Relaxed structures from a DFT study of interstitial Cr at the 90° Shockley partial in Si (Fd-3m)

They can include metastable forms and reference structures, such as a clean host or a free molecule. Learned potentials proposed many of the starting structures, and made any amorphous part.

The defect in the dipole's cell (CrSi576, net moment 6 μB), relaxed in r2SCAN:
577
Lattice="18.8433 -18.9121 -0.0004 21.0148 18.9121 -0.0003 0 0 15.3992" pbc="T T T"
Si 16.449 -13.004 0.032
Si 23.09 -12.981 0.039
Si 18.666 -12.209 0.031
Si 25.263 -12.138 0.038
Si 11.925 -9.855 0.022
Si 7.473 -6.651 0.041
Si 9.705 -5.789 0.038
Si 30.693 5.843 0.012
Si 32.936 6.658 0.025
Si 26.248 9.062 -0.001
Si 28.486 9.865 0.024
Si 15.185 12.156 0.042
Si 21.763 12.2 0.022
Si 17.37 12.958 0.011
Si 23.975 12.996 0.035
Si 17.296 15.297 0.03
Si 21.015 -16.15 0.079
Si 16.547 -15.363 0.07
Si 9.697 -3.373 0.06
Si 31.941 -2.859 0.131
Si 5.077 -2.748 0.091
Si 38.069 -0.408 0.093
Si 35.858 0.38 0.073
Si 35.354 2.713 0.072
Si 8.643 2.899 0.125
Si 4.346 3.575 0.088
Si 23.883 15.355 0.069
Si 19.459 16.139 0.058
Si 4.751 -0.391 0.237
Si 2.5 0.405 0.154
Si 9.089 0.621 0.522
Si 32.471 -0.615 0.647
Si 11.356 0.628 1.422
Si 15.737 -0.4 1.696
Si 24.663 0.403 1.742
Si 19.894 -3.553 1.839
Si 13.148 -3.478 1.821
Si 15.447 -2.747 1.823
Si 22.131 -2.742 1.839
Si 34.626 -0.573 1.81
Si 22.401 -0.391 1.778
Si 28.879 -0.441 1.767
Si 17.997 0.389 1.767
Si 18.275 2.738 1.825
Si 24.95 2.75 1.844
Si 11.771 2.91 1.784
Si 20.51 3.544 1.842
Si 13.985 3.596 1.808
Si 14.048 5.935 1.85
Si 15.27 -12.267 1.947
Si 15.268 -9.88 1.919
Si 21.952 -9.84 1.919
Si 28.52 -9.792 1.876
Si 17.506 -9.082 1.912
Si 10.808 -9.03 1.947
Si 24.149 -9.024 1.915
Si 30.738 -6.775 1.879
Si 17.548 -6.713 1.876
Si 24.178 -6.677 1.884
Si 13.083 -5.86 1.874
Si 19.783 -5.914 1.874
Si 26.386 -5.89 1.872
Si 26.47 -3.545 1.855
Si 28.686 -2.797 1.884
Si 27.242 3.497 1.855
Si 20.624 5.903 1.875
Si 27.319 5.874 1.892
Si 16.256 6.697 1.873
Si 22.855 6.698 1.886
Si 9.683 6.803 1.864
Si 16.283 9.039 1.914
Si 29.599 9.043 1.949
Si 22.896 9.06 1.917
Si 11.9 9.818 1.874
Si 18.481 9.84 1.915
Si 25.126 9.849 1.928
Si 18.454 12.191 1.949
Si 17.706 -16.158 1.986
Si 19.897 -15.353 1.995
Si 19.786 -12.997 1.958
Si 21.984 -12.196 1.958
Si 10.826 -6.625 1.952
Si 32.93 -6.02 1.988
Si 6.319 -5.885 1.973
Si 6.25 -3.513 2.007
Si 35.07 -2.873 1.975
Si 8.47 -2.649 2.021
Si 39.056 0.399 2.044
Si 31.665 2.677 1.996
Si 5.438 2.769 2.025
Si 34.062 3.392 1.97
Si 7.565 3.664 2.037
Si 34.04 5.813 1.954
Si 7.505 5.996 1.968
Si 29.576 6.643 1.95
Si 25.108 12.218 1.957
Si 20.652 12.984 1.952
Si 20.559 15.334 1.982
Si 22.748 16.145 2
Si 32.91 -3.7 2.063
Si 1.44 -0.406 2.075
Si 31.053 0.344 2.2
Si 5.809 0.422 2.191
Si 8.088 -0.311 2.381
Si 12.372 -0.307 3.417
Si 14.664 0.402 3.596
Si 12.026 -2.65 3.738
Si 19.073 -0.407 3.698
Si 25.593 -0.393 3.722
Si 21.326 0.403 3.712
Si 27.806 0.37 3.668
Cr 33.077 1.219 3.719
Si 14.99 2.746 3.725
Si 10.77 3.761 3.735
Si 18.626 -9.861 3.84
Si 25.224 -9.822 3.844
Si 14.159 -9.063 3.839
Si 20.843 -9.061 3.837
Si 27.421 -9.044 3.803
Si 14.194 -6.679 3.802
Si 20.876 -6.703 3.804
Si 27.424 -6.724 3.796
Si 29.643 -6.046 3.797
Si 16.448 -5.912 3.795
Si 23.089 -5.896 3.803
Si 29.657 -3.74 3.795
Si 16.549 -3.548 3.754
Si 23.186 -3.542 3.772
Si 18.81 -2.759 3.76
Si 25.402 -2.748 3.77
Si 28.292 2.697 3.823
Si 21.594 2.754 3.765
Si 17.212 3.533 3.754
Si 23.851 3.548 3.776
Si 17.319 5.889 3.794
Si 23.959 5.91 3.808
Si 10.776 6.067 3.777
Si 12.993 6.745 3.778
Si 19.534 6.69 3.804
Si 26.211 6.683 3.823
Si 19.572 9.048 3.837
Si 12.998 9.067 3.802
Si 15.202 9.82 3.849
Si 21.786 9.844 3.847
Si 21.007 -16.156 3.93
Si 16.541 -15.382 3.892
Si 16.432 -13.018 3.872
Si 23.08 -12.993 3.889
Si 18.652 -12.223 3.873
Si 25.252 -12.156 3.887
Si 11.921 -9.864 3.867
Si 7.475 -6.654 3.892
Si 9.706 -5.791 3.889
Si 9.699 -3.374 3.909
Si 5.074 -2.749 3.944
Si 37.912 -0.442 3.91
Si 35.58 0.322 3.882
Si 35.321 2.717 3.894
Si 4.339 3.567 3.939
Si 30.671 5.837 3.91
Si 32.925 6.643 3.883
Si 26.249 9.062 3.851
Si 28.488 9.861 3.878
Si 15.18 12.149 3.905
Si 21.761 12.202 3.879
Si 17.354 12.976 3.884
Si 23.974 12.995 3.887
Si 17.279 15.324 3.932
Si 23.88 15.354 3.922
Si 19.452 16.13 3.913
Si 31.786 -2.874 3.973
Si 2.49 0.4 4.012
Si 8.645 2.899 3.974
Si 30.615 3.442 3.957
Si 4.746 -0.393 4.093
Si 31.171 -0.631 4.41
Si 9.094 0.621 4.371
Si 11.36 0.629 5.271
Si 28.957 -0.628 5.419
Si 15.74 -0.401 5.547
Si 18.001 0.387 5.619
Si 11.771 2.911 5.634
Si 28.518 -9.793 5.726
Si 30.735 -6.782 5.732
Si 17.554 -6.703 5.726
Si 24.152 -6.706 5.732
Si 13.085 -5.862 5.723
Si 19.786 -5.91 5.725
Si 26.355 -5.939 5.719
Si 19.891 -3.551 5.693
Si 26.405 -3.606 5.698
Si 13.149 -3.48 5.671
Si 28.613 -2.921 5.693
Si 15.449 -2.748 5.673
Si 22.123 -2.744 5.696
Si 22.348 -0.39 5.663
Si 24.577 0.418 5.655
Si 18.276 2.736 5.676
Si 24.923 2.76 5.716
Si 20.511 3.542 5.694
Si 27.209 3.52 5.746
Si 13.984 3.596 5.657
Si 14.047 5.936 5.699
Si 20.624 5.901 5.725
Si 16.255 6.694 5.724
Si 22.856 6.696 5.738
Si 9.683 6.803 5.715
Si 11.902 9.814 5.728
Si 17.675 -16.164 5.831
Si 19.875 -15.363 5.841
Si 13.08 -13.027 5.808
Si 19.772 -13.007 5.804
Si 15.308 -12.224 5.795
Si 21.971 -12.209 5.805
Si 15.288 -9.852 5.766
Si 21.936 -9.855 5.768
Si 17.519 -9.066 5.761
Si 10.809 -9.034 5.798
Si 24.132 -9.047 5.764
Si 10.827 -6.628 5.801
Si 32.913 -5.974 5.82
Si 6.322 -5.886 5.823
Si 34.986 -2.768 5.839
Si 34.168 3.511 5.83
Si 27.308 5.889 5.761
Si 7.505 5.995 5.818
Si 29.567 6.651 5.829
Si 16.282 9.036 5.767
Si 29.597 9.047 5.813
Si 22.897 9.058 5.768
Si 18.479 9.839 5.767
Si 25.127 9.848 5.78
Si 18.449 12.191 5.803
Si 25.11 12.218 5.807
Si 20.644 12.992 5.807
Si 20.55 15.347 5.843
Si 22.74 16.148 5.849
Si 32.851 -3.638 5.894
Si 6.253 -3.515 5.855
Si 8.472 -2.65 5.869
Si 1.379 -0.409 5.902
Si 34.581 -0.42 5.91
Si 38.961 0.386 5.859
Si 31.937 2.667 5.857
Si 5.439 2.769 5.873
Si 7.566 3.664 5.886
Si 5.818 0.423 6.036
Si 8.094 -0.311 6.229
Si 32.298 0.316 6.221
Si 12.374 -0.306 7.268
Si 27.997 0.312 7.395
Si 14.666 0.403 7.447
Si 25.712 -0.399 7.517
Si 27.422 -6.73 7.647
Si 29.641 -6.049 7.65
Si 16.45 -5.911 7.647
Si 29.643 -3.745 7.634
Si 16.548 -3.547 7.607
Si 23.192 -3.537 7.625
Si 18.808 -2.76 7.616
Si 25.411 -2.746 7.616
Si 12.028 -2.65 7.587
Si 19.056 -0.407 7.564
Si 21.299 0.405 7.59
Si 14.988 2.748 7.576
Si 28.364 2.658 7.629
Si 21.584 2.755 7.625
Si 17.212 3.53 7.604
Si 23.839 3.555 7.643
Si 10.77 3.761 7.585
Si 17.319 5.885 7.643
Si 10.776 6.067 7.628
Si 12.994 6.743 7.63
Si 16.448 -13 7.726
Si 23.077 -12.995 7.736
Si 18.664 -12.211 7.726
Si 25.25 -12.159 7.736
Si 11.924 -9.859 7.72
Si 18.633 -9.85 7.692
Si 25.222 -9.826 7.694
Si 14.164 -9.059 7.689
Si 20.848 -9.056 7.689
Si 27.419 -9.049 7.655
Si 7.476 -6.65 7.746
Si 14.196 -6.677 7.653
Si 20.879 -6.698 7.656
Si 23.093 -5.893 7.654
Si 9.708 -5.791 7.738
Si 30.704 5.789 7.744
Si 23.955 5.915 7.667
Si 19.533 6.688 7.653
Si 26.205 6.693 7.686
Si 32.938 6.652 7.733
Si 19.573 9.045 7.685
Si 12.999 9.064 7.654
Si 26.247 9.068 7.708
Si 15.196 9.836 7.689
Si 21.786 9.844 7.695
Si 28.487 9.866 7.736
Si 15.167 12.172 7.736
Si 21.762 12.202 7.724
Si 17.343 12.998 7.723
Si 23.974 12.998 7.733
Si 21.001 -16.156 7.772
Si 16.546 -15.361 7.753
Si 9.701 -3.374 7.758
Si 31.77 -2.873 7.838
Si 5.077 -2.746 7.788
Si 37.931 -0.402 7.813
Si 2.479 0.399 7.828
Si 35.662 0.393 7.826
Si 35.346 2.751 7.764
Si 8.644 2.9 7.824
Si 30.701 3.367 7.773
Si 4.335 3.565 7.785
Si 17.246 15.352 7.76
Si 23.884 15.358 7.766
Si 19.425 16.154 7.765
Si 4.739 -0.392 7.923
Si 9.096 0.622 8.22
Si 31.278 -0.602 8.26
Si 11.36 0.63 9.121
Si 29.043 -0.609 9.239
Si 15.733 -0.401 9.403
Si 26.43 -3.589 9.545
Si 13.148 -3.479 9.522
Si 19.898 -3.547 9.546
Si 28.641 -2.895 9.538
Si 15.447 -2.747 9.525
Si 22.134 -2.74 9.549
Si 22.403 -0.39 9.498
Si 17.991 0.388 9.48
Si 24.663 0.402 9.467
Si 18.27 2.737 9.53
Si 11.771 2.913 9.485
Si 20.502 3.544 9.549
Si 13.984 3.599 9.509
Si 15.315 -12.217 9.648
Si 15.292 -9.846 9.619
Si 21.945 -9.846 9.619
Si 28.519 -9.793 9.577
Si 17.524 -9.061 9.613
Si 10.812 -9.031 9.649
Si 24.141 -9.038 9.615
Si 30.739 -6.781 9.584
Si 17.558 -6.698 9.578
Si 24.164 -6.696 9.584
Si 13.085 -5.861 9.574
Si 19.792 -5.906 9.578
Si 26.369 -5.925 9.57
Si 24.958 2.749 9.552
Si 27.258 3.487 9.561
Si 14.046 5.94 9.553
Si 20.621 5.901 9.576
Si 27.328 5.867 9.596
Si 16.254 6.698 9.569
Si 22.85 6.701 9.591
Si 9.682 6.803 9.566
Si 16.281 9.041 9.605
Si 22.895 9.062 9.618
Si 11.902 9.815 9.58
Si 18.479 9.844 9.609
Si 25.123 9.856 9.631
Si 18.451 12.198 9.636
Si 20.648 12.995 9.648
Si 17.698 -16.145 9.683
Si 19.893 -15.35 9.692
Si 13.086 -13.023 9.66
Si 19.785 -12.995 9.656
Si 21.982 -12.2 9.656
Si 10.828 -6.626 9.652
Si 32.92 -5.978 9.671
Si 6.319 -5.878 9.67
Si 32.864 -3.645 9.74
Si 6.252 -3.508 9.703
Si 34.999 -2.766 9.697
Si 8.473 -2.648 9.717
Si 1.437 -0.401 9.75
Si 39.054 0.41 9.707
Si 31.956 2.644 9.725
Si 5.434 2.769 9.722
Si 34.173 3.518 9.684
Si 7.562 3.664 9.735
Si 7.504 5.995 9.668
Si 29.59 6.624 9.661
Si 29.607 9.032 9.655
Si 25.109 12.224 9.656
Si 20.554 15.35 9.676
Si 22.747 16.15 9.692
Si 34.623 -0.418 9.795
Si 5.81 0.423 9.875
Si 8.089 -0.31 10.073
Si 32.347 0.31 10.106
Si 12.368 -0.307 11.119
Si 28.054 0.32 11.232
Si 14.658 0.402 11.299
Si 12.025 -2.65 11.438
Si 19.079 -0.406 11.409
Si 25.76 -0.393 11.366
Si 21.336 0.402 11.427
Si 14.986 2.747 11.426
Si 10.769 3.763 11.435
Si 18.641 -9.842 11.543
Si 25.228 -9.818 11.545
Si 14.168 -9.054 11.541
Si 20.856 -9.048 11.54
Si 27.425 -9.04 11.506
Si 14.198 -6.673 11.504
Si 20.889 -6.69 11.507
Si 27.434 -6.719 11.498
Si 29.653 -6.034 11.502
Si 16.452 -5.907 11.498
Si 23.105 -5.885 11.506
Si 29.665 -3.728 11.483
Si 16.551 -3.544 11.457
Si 23.211 -3.529 11.477
Si 18.813 -2.757 11.466
Si 25.435 -2.736 11.467
Si 28.391 2.665 11.476
Si 21.594 2.754 11.467
Si 17.207 3.535 11.455
Si 23.851 3.546 11.474
Si 17.316 5.891 11.491
Si 23.96 5.909 11.507
Si 10.775 6.069 11.48
Si 19.531 6.691 11.501
Si 26.21 6.684 11.516
Si 12.992 6.752 11.484
Si 19.572 9.046 11.528
Si 12.997 9.076 11.511
Si 26.249 9.063 11.548
Si 15.203 9.826 11.536
Si 21.784 9.847 11.543
Si 21.007 -16.151 11.628
Si 16.566 -15.346 11.607
Si 16.461 -12.988 11.577
Si 23.083 -12.989 11.589
Si 18.675 -12.201 11.577
Si 25.255 -12.153 11.588
Si 11.928 -9.854 11.572
Si 7.474 -6.648 11.588
Si 9.706 -5.789 11.587
Si 9.698 -3.373 11.609
Si 5.077 -2.745 11.638
Si 38.026 -0.398 11.636
Si 35.801 0.416 11.616
Si 35.373 2.76 11.607
Si 30.734 3.372 11.619
Si 4.339 3.571 11.638
Si 30.716 5.793 11.596
Si 32.948 6.659 11.585
Si 28.487 9.868 11.57
Si 15.186 12.156 11.576
Si 21.762 12.205 11.57
Si 17.361 12.983 11.567
Si 23.974 13 11.583
Si 17.281 15.333 11.594
Si 23.884 15.358 11.614
Si 19.452 16.151 11.604
Si 31.805 -2.885 11.696
Si 2.507 0.407 11.686
Si 8.643 2.902 11.673
Si 4.756 -0.389 11.778
Si 9.088 0.623 12.069
Si 31.401 -0.61 12.164
Si 11.353 0.628 12.971
Si 29.128 -0.584 13.08
Si 15.736 -0.401 13.248
Si 22.425 -0.388 13.348
Si 17.996 0.39 13.319
Si 24.696 0.403 13.316
Si 11.768 2.91 13.334
Si 28.524 -9.782 13.43
Si 17.562 -6.694 13.428
Si 24.178 -6.684 13.436
Si 30.745 -6.746 13.447
Si 13.084 -5.86 13.425
Si 19.795 -5.902 13.427
Si 26.386 -5.907 13.421
Si 26.461 -3.569 13.399
Si 13.147 -3.478 13.372
Si 19.905 -3.544 13.394
Si 28.678 -2.859 13.389
Si 15.446 -2.747 13.374
Si 22.143 -2.736 13.396
Si 18.274 2.739 13.375
Si 24.954 2.753 13.393
Si 20.509 3.545 13.392
Si 27.243 3.5 13.387
Si 13.982 3.596 13.358
Si 14.046 5.935 13.4
Si 20.623 5.904 13.423
Si 27.32 5.877 13.436
Si 16.253 6.698 13.421
Si 22.855 6.697 13.434
Si 9.686 6.811 13.418
Si 11.902 9.841 13.438
Si 17.695 -16.148 13.542
Si 19.892 -15.349 13.549
Si 13.101 -13.015 13.511
Si 19.786 -12.993 13.51
Si 15.325 -12.209 13.5
Si 21.984 -12.195 13.509
Si 15.297 -9.84 13.47
Si 21.951 -9.84 13.471
Si 17.528 -9.057 13.464
Si 10.811 -9.028 13.497
Si 24.148 -9.028 13.467
Si 10.826 -6.623 13.501
Si 32.948 -6.001 13.512
Si 6.32 -5.883 13.519
Si 35.05 -2.779 13.521
Si 34.828 -0.409 13.548
Si 34.204 3.527 13.537
Si 7.509 6.001 13.519
Si 29.574 6.655 13.486
Si 16.282 9.04 13.458
Si 22.896 9.059 13.464
Si 29.599 9.051 13.493
Si 18.484 9.832 13.457
Si 25.126 9.85 13.476
Si 18.461 12.18 13.481
Si 25.109 12.219 13.505
Si 20.653 12.99 13.499
Si 20.562 15.345 13.525
Si 22.753 16.149 13.544
Si 32.924 -3.679 13.574
Si 6.25 -3.512 13.553
Si 8.47 -2.649 13.568
Si 1.458 -0.399 13.604
Si 39.084 0.412 13.562
Si 31.995 2.663 13.575
Si 5.44 2.773 13.573
Si 7.567 3.668 13.586
Si 5.813 0.425 13.736
Si 8.089 -0.31 13.928
Si 32.623 0.361 13.887
Si 12.369 -0.306 14.967
Si 28.129 0.341 15.096
Si 14.661 0.403 15.146
Si 19.072 -0.406 15.249
Si 25.805 -0.393 15.216
Si 16.449 -5.91 15.347
Si 16.549 -3.546 15.305
Si 23.216 -3.526 15.324
Si 18.809 -2.757 15.311
Si 25.446 -2.732 15.316
Si 12.024 -2.649 15.287
Si 21.325 0.404 15.261
Si 14.989 2.747 15.274
Si 28.359 2.695 15.305
Si 21.595 2.755 15.314
Si 17.211 3.534 15.303
Si 23.853 3.548 15.322
Si 10.769 3.76 15.285
Si 17.318 5.89 15.342
Si 10.776 6.066 15.328
Si 12.994 6.744 15.329
Si 18.636 -9.849 15.394
Si 25.244 -9.798 15.395
Si 14.164 -9.058 15.391
Si 20.852 -9.05 15.39
Si 27.444 -9.005 15.357
Si 14.196 -6.676 15.354
Si 20.888 -6.691 15.356
Si 27.469 -6.67 15.351
Si 23.105 -5.882 15.354
Si 29.687 -5.928 15.364
Si 29.73 -3.581 15.362
Si 30.659 3.449 15.389
Si 23.959 5.91 15.356
Si 19.533 6.691 15.352
Si 26.211 6.683 15.367
Si 19.572 9.048 15.384
Si 13.001 9.065 15.353
Si 15.203 9.825 15.392
Si 21.787 9.842 15.393
